Relaxed structures: Fm-3m VN(100) on F-43m GaN(100)

5 cells of VN(100) on 4 of GaN(100), with [031] along [01-1]; the film is strained by −1.9% and −1.9% in the plane and +1.3% along its normal. The learned potential PET-MAD placed the film on the substrate, for up to three pairs of terminations. DFT then relaxed up to 6 Å on each side of the interface, with the rest of the substrate held and the rest of the film rigid, and the same atoms of each slab alone.

The strained slab of Fm-3m VN(100) alone (30 N and 30 V atoms), relaxed in r2SCAN+rVV10:
60
Lattice="0 6.359 0 -6.359 0 0 0 0 24" pbc="T T F"
N -6.304 1.401 6.646
N -3.752 2.627 6.642
N -1.184 3.954 6.645
N -4.98 5.187 6.628
N -2.458 0.112 6.725
V -4.413 0.723 6.947
V -1.857 2.064 6.946
V -5.641 3.295 6.927
V -3.093 4.517 6.947
V -0.502 5.853 6.937
V -6.24 1.317 8.747
V -1.241 3.899 8.746
V -5.04 5.251 8.746
V -2.456 0.151 8.758
V -3.665 2.694 8.759
N -4.341 0.784 8.905
N -1.778 2.007 8.908
N -5.633 3.289 8.851
N -3.123 4.607 8.9
N -0.583 5.802 8.891
N -2.441 0.147 10.933
N -6.257 1.361 10.912
N -3.727 2.672 10.925
N -1.206 3.94 10.908
N -5.019 5.189 10.908
V -4.338 0.731 11.093
V -1.772 2.062 11.095
V -5.669 3.257 11.084
V -3.119 4.629 11.092
V -0.568 5.803 11.094
V -2.446 0.126 13.041
N -4.354 0.762 13.041
V -6.261 1.398 13.041
N -1.81 2.034 13.041
V -3.718 2.669 13.041
N -5.626 3.305 13.041
V -1.174 3.941 13.041
N -3.082 4.577 13.041
V -4.99 5.213 13.041
N -0.538 5.849 13.041
N -2.444 0.121 15.086
N -6.26 1.393 15.086
N -3.716 2.664 15.086
N -1.173 3.936 15.086
N -4.988 5.208 15.086
V -4.354 0.756 15.228
V -1.81 2.027 15.228
V -5.626 3.299 15.228
V -3.082 4.571 15.228
V -0.538 5.843 15.228
V -2.446 0.124 17.03
V -6.262 1.396 17.03
V -3.718 2.668 17.03
V -1.174 3.94 17.03
V -4.99 5.212 17.03
N -4.35 0.762 17.299
N -1.806 2.033 17.299
N -5.622 3.305 17.299
N -3.078 4.577 17.299
N -0.534 5.849 17.299

The interface (36 Ga, 66 N and 30 V atoms), relaxed in r2SCAN+rVV10:
132
Lattice="0 6.359 0 -6.359 0 0 0 0 44.8" pbc="T T F"
Ga -4.768 1.589 6.591
Ga -1.588 4.769 6.591
N -3.102 1.591 7.158
N -0.079 1.592 7.152
N -6.281 4.771 7.158
N -3.258 4.771 7.152
Ga -3.178 0.001 8.285
Ga -0.001 0.003 8.285
Ga -6.358 3.18 8.285
Ga -3.18 3.183 8.285
N -1.59 0.005 9.414
N -4.769 3.185 9.414
N -1.59 3.177 9.413
N -4.769 6.357 9.413
Ga -4.769 1.591 10.534
Ga -1.589 1.591 10.535
Ga -4.769 4.77 10.535
Ga -1.589 4.771 10.534
N -3.179 1.59 11.654
N 0 1.59 11.654
N -3.179 4.769 11.654
N 0 4.769 11.654
Ga -3.179 0 12.778
Ga 0 0 12.778
Ga -3.179 3.179 12.778
Ga 0 3.179 12.778
N -4.769 0 13.902
N -1.59 0 13.902
N -4.769 3.179 13.902
N -1.59 3.179 13.902
Ga -4.769 1.59 15.026
Ga -1.59 1.59 15.026
Ga -4.769 4.769 15.026
Ga -1.59 4.769 15.026
N -3.179 1.59 16.15
N 0 1.59 16.15
N -3.179 4.769 16.15
N 0 4.769 16.15
Ga -3.179 0 17.274
Ga 0 0 17.274
Ga -3.179 3.179 17.274
Ga 0 3.179 17.274
N -4.769 0 18.399
N -1.59 0 18.399
N -4.769 3.179 18.399
N -1.59 3.179 18.399
Ga -4.769 1.59 19.523
Ga -1.59 1.59 19.523
Ga -4.769 4.769 19.523
Ga -1.59 4.769 19.523
N -6.358 4.784 20.613
N -3.181 4.755 20.612
N -3.179 1.585 20.674
N -0.001 1.595 20.675
Ga -6.355 3.233 21.756
Ga -3.183 3.212 21.774
Ga -6.355 6.328 21.775
Ga -3.183 6.306 21.755
N -4.781 3.26 22.887
N -1.577 3.271 22.879
N -4.756 6.282 22.886
N -1.602 6.267 22.878
Ga -1.588 1.588 23.813
Ga -4.766 1.592 23.861
Ga -4.772 4.772 24.181
Ga -1.594 4.769 24.191
N -0.014 1.235 24.904
N -3.157 1.946 24.906
N -6.344 4.55 25.364
N -3.204 4.991 25.367
Ga -3.115 0.402 25.786
Ga -0.072 2.779 25.78
N -4.267 3.417 27.626
N -5.293 6.111 27.631
N -2.831 0.885 27.694
N -0.374 2.288 27.685
N -1.596 4.768 27.735
V -6.086 4.39 27.802
V -3.468 5.139 27.801
V -0.831 0.323 27.929
V -4.791 1.584 27.945
V -2.369 2.856 27.924
V -2.874 0.993 29.709
V -0.319 2.17 29.701
V -4.098 3.517 29.686
V -1.606 4.76 29.733
V -5.459 6.01 29.69
N -0.991 0.298 29.918
N -4.777 1.584 29.887
N -2.207 2.865 29.916
N -6.042 4.107 29.852
N -3.518 5.419 29.857
N -2.867 0.93 31.917
N -0.335 2.245 31.909
N -4.165 3.475 31.888
N -1.597 4.771 31.921
N -5.394 6.039 31.888
V -0.92 0.338 32.08
V -4.789 1.573 32.084
V -2.272 2.854 32.078
V -6.058 4.169 32.066
V -3.495 5.346 32.069
N -0.957 0.317 34.028
V -2.864 0.953 34.028
N -4.772 1.589 34.028
V -0.321 2.225 34.028
N -2.229 2.861 34.028
V -4.136 3.497 34.028
N -6.044 4.133 34.028
V -1.593 4.769 34.028
N -3.5 5.405 34.028
V -5.408 6.041 34.028
N -2.863 0.948 36.073
N -0.319 2.22 36.073
N -4.135 3.492 36.073
N -1.591 4.764 36.073
N -5.406 6.036 36.073
V -0.957 0.311 36.215
V -4.772 1.583 36.215
V -2.229 2.855 36.215
V -6.044 4.127 36.215
V -3.5 5.399 36.215
V -2.865 0.952 38.017
V -0.321 2.224 38.017
V -4.136 3.496 38.017
V -1.593 4.767 38.017
V -5.408 6.039 38.017
N -0.953 0.317 38.286
N -4.768 1.589 38.286
N -2.225 2.861 38.286
N -6.04 4.133 38.286
N -3.496 5.404 38.286
